Relaxed crystal structures

Zr12Si3O28(PO4)F (P1), no spin, relaxed in r2SCAN:
{"group": "P1", "cell": {"a": 7.067, "b": 7.07, "c": 10.459, "alpha": 88.21, "beta": 91.72, "gamma": 92.39}, "sites": [["Zr", "1a", 0, 0, 0], ["Zr", "1a", 0.4704, 0.4667, -0.0006], ["Zr", "1a", 0.4848, -0.0215, 0.4925], ["Zr", "1a", -0.013, 0.4801, 0.5097], ["Zr", "1a", 0.2192, 0.2312, 0.2587], ["Zr", "1a", 0.7298, 0.7305, 0.2493], ["Zr", "1a", 0.227, 0.729, 0.2445], ["Zr", "1a", 0.7332, 0.2222, 0.2393], ["Zr", "1a", 0.236, 0.2141, 0.7511], ["Zr", "1a", 0.7333, 0.7197, 0.7536], ["Zr", "1a", 0.2233, 0.73, 0.761], ["Zr", "1a", 0.732, 0.2164, 0.7497], ["Si", "1a", -0.0152, -0.0208, 0.5012], ["P", "1a", 0.4898, 0.4818, 0.5002], ["Si", "1a", 0.5007, -0.0275, -0.0036], ["Si", "1a", -0.0235, 0.5012, 0.006], ["O", "1a", 0.192, -0.011, 0.1596], ["O", "1a", 0.8194, -0.0215, 0.1643], ["O", "1a", -0.0209, 0.8199, 0.8349], ["O", "1a", -0.016, 0.1882, 0.84], ["O", "1a", 0.6648, 0.4818, 0.1654], ["O", "1a", 0.2939, 0.4798, 0.1691], ["O", "1a", 0.4919, 0.293, 0.8285], ["O", "1a", 0.4838, 0.6603, 0.8355], ["O", "1a", 0.6729, -0.0257, 0.6548], ["O", "1a", 0.3049, -0.0218, 0.6579], ["O", "1a", 0.4787, 0.7966, 0.3361], ["O", "1a", 0.4831, 0.1737, 0.3361], ["O", "1a", 0.1809, 0.4743, 0.6668], ["O", "1a", 0.8037, 0.4747, 0.6649], ["O", "1a", -0.021, 0.2994, 0.3456], ["O", "1a", -0.0124, 0.6683, 0.3444], ["O", "1a", 0.1811, -0.0084, 0.416], ["O", "1a", 0.7829, -0.0238, 0.4153], ["O", "1a", -0.0107, 0.7759, 0.5855], ["O", "1a", -0.0091, 0.1745, 0.5868], ["O", "1a", 0.6731, 0.4932, 0.4207], ["O", "1a", 0.2977, 0.4776, 0.4221], ["O", "1a", 0.4912, 0.2898, 0.5777], ["O", "1a", 0.4954, 0.6647, 0.5795], ["O", "1a", 0.6929, -0.0216, 0.9092], ["O", "1a", 0.2991, 0.9519, 0.9093], ["O", "1a", 0.4985, 0.776, 0.0858], ["O", "1a", 0.5368, 0.1698, 0.0781], ["O", "1a", 0.1718, 0.545, 0.9245], ["O", "1a", 0.7793, 0.502, 0.9184], ["O", "1a", 0.9619, 0.2972, 0.0914], ["O", "1a", -0.0181, 0.6933, 0.0936], ["F", "1a", 0.246, 0.2453, 0.9843]]}

Zr12Si3O28(PO4)Cl (C2), no spin, relaxed in r2SCAN:
{"group": "C2", "cell": {"a": 10.344, "b": 9.869, "c": 10.503, "beta": 93.66}, "sites": [["Zr", "2a", 0, 0, 0], ["Zr", "2a", 0, 0.4913, 0], ["Zr", "4c", 0.0065, 0.2336, 0.7473], ["Zr", "4c", 0.0134, 0.7307, 0.7445], ["Zr", "4c", 0.2422, 0.4787, 0.2541], ["Zr", "4c", 0.2445, 0.4827, 0.7614], ["Zr", "4c", 0.2479, 0.7382, 0.4889], ["Si", "2b", 0, 0.4885, 0.5], ["Si", "4c", 0.2309, 0.2496, 0.0095], ["P", "2b", 0, 0.9926, 0.5], ["O", "4c", 0.0778, 0.4064, 0.8317], ["O", "4c", 0.0838, 0.0879, 0.4206], ["O", "4c", 0.088, 0.0801, 0.1689], ["O", "4c", 0.0915, 0.5907, 0.4159], ["O", "4c", 0.0972, 0.8958, 0.5749], ["O", "4c", 0.0998, 0.5881, 0.1659], ["O", "4c", 0.1012, 0.9017, 0.823], ["O", "4c", 0.102, 0.388, 0.586], ["O", "4c", 0.1313, 0.1537, 0.9197], ["O", "4c", 0.1373, 0.3428, 0.0964], ["O", "4c", 0.1484, 0.8338, 0.3312], ["O", "4c", 0.1534, 0.3295, 0.3494], ["O", "4c", 0.163, 0.647, 0.6538], ["O", "4c", 0.165, 0.1458, 0.6646], ["O", "4c", 0.1831, 0.6374, 0.9017], ["O", "4c", 0.1997, 0.8719, 0.071], ["Cl", "2a", 0, 0.7507, 0]]}

Zr12Si4CO32 (P1), no spin, relaxed in r2SCAN:
{"group": "P1", "cell": {"a": 7.125, "b": 7.069, "c": 10.451, "alpha": 88.38, "beta": 87.3, "gamma": 89.18}, "sites": [["Zr", "1a", 0, 0, 0], ["Zr", "1a", 0.5019, 0.5057, 0.0088], ["Zr", "1a", 0.4908, -0.0037, 0.5119], ["Zr", "1a", -0.0073, 0.4943, 0.5062], ["Zr", "1a", 0.259, 0.2484, 0.2596], ["Zr", "1a", 0.754, 0.7395, 0.2567], ["Zr", "1a", 0.2619, 0.7498, 0.2638], ["Zr", "1a", 0.7583, 0.2499, 0.261], ["Zr", "1a", 0.2598, 0.2541, 0.7655], ["Zr", "1a", 0.756, 0.7392, 0.7548], ["Zr", "1a", 0.2484, 0.7256, 0.7558], ["Zr", "1a", 0.7526, 0.2318, 0.7539], ["Si", "1a", -0.0116, -0.0039, 0.5042], ["Si", "1a", 0.4909, 0.4966, 0.5066], ["Si", "1a", 0.5645, 0.0078, 0.0402], ["Si", "1a", -0.0116, 0.5007, 0.0074], ["O", "1a", 0.1819, 0.0029, 0.1772], ["O", "1a", 0.7775, 0.0034, 0.1542], ["O", "1a", 0.9926, 0.8112, 0.8332], ["O", "1a", -0.0004, 0.1915, 0.8401], ["O", "1a", 0.679, 0.4965, 0.1786], ["O", "1a", 0.2985, 0.5056, 0.1647], ["O", "1a", 0.504, 0.31, 0.8495], ["O", "1a", 0.5018, 0.6834, 0.8425], ["O", "1a", 0.6753, -0.0097, 0.667], ["O", "1a", 0.3027, -0.0054, 0.6861], ["O", "1a", 0.5014, 0.8135, 0.3503], ["O", "1a", 0.4996, 0.1897, 0.3521], ["O", "1a", 0.1732, 0.4895, 0.6661], ["O", "1a", 0.7976, 0.4911, 0.6662], ["O", "1a", 0.0034, 0.3133, 0.3446], ["O", "1a", 0.0033, 0.6883, 0.3441], ["O", "1a", 0.2001, -0.0008, 0.43], ["O", "1a", 0.8005, 0.0003, 0.4148], ["O", "1a", -0.0166, 0.7913, 0.5855], ["O", "1a", -0.0258, 0.1929, 0.5864], ["O", "1a", 0.6979, 0.4998, 0.4254], ["O", "1a", 0.2996, 0.5, 0.4202], ["O", "1a", 0.4847, 0.2955, 0.5933], ["O", "1a", 0.4765, 0.6939, 0.5899], ["O", "1a", 0.7195, 0.0087, 0.9199], ["O", "1a", 0.256, 0.8468, 0.9646], ["O", "1a", 0.5276, 0.7912, 0.1042], ["O", "1a", 0.5112, 0.216, 0.1048], ["O", "1a", 0.1904, 0.4941, 0.9188], ["O", "1a", 0.7942, 0.5052, 0.9246], ["O", "1a", -0.0168, 0.2991, 0.092], ["O", "1a", -0.0279, 0.6986, 0.0896], ["C", "1a", 0.3266, 0.0104, 0.9615]]}
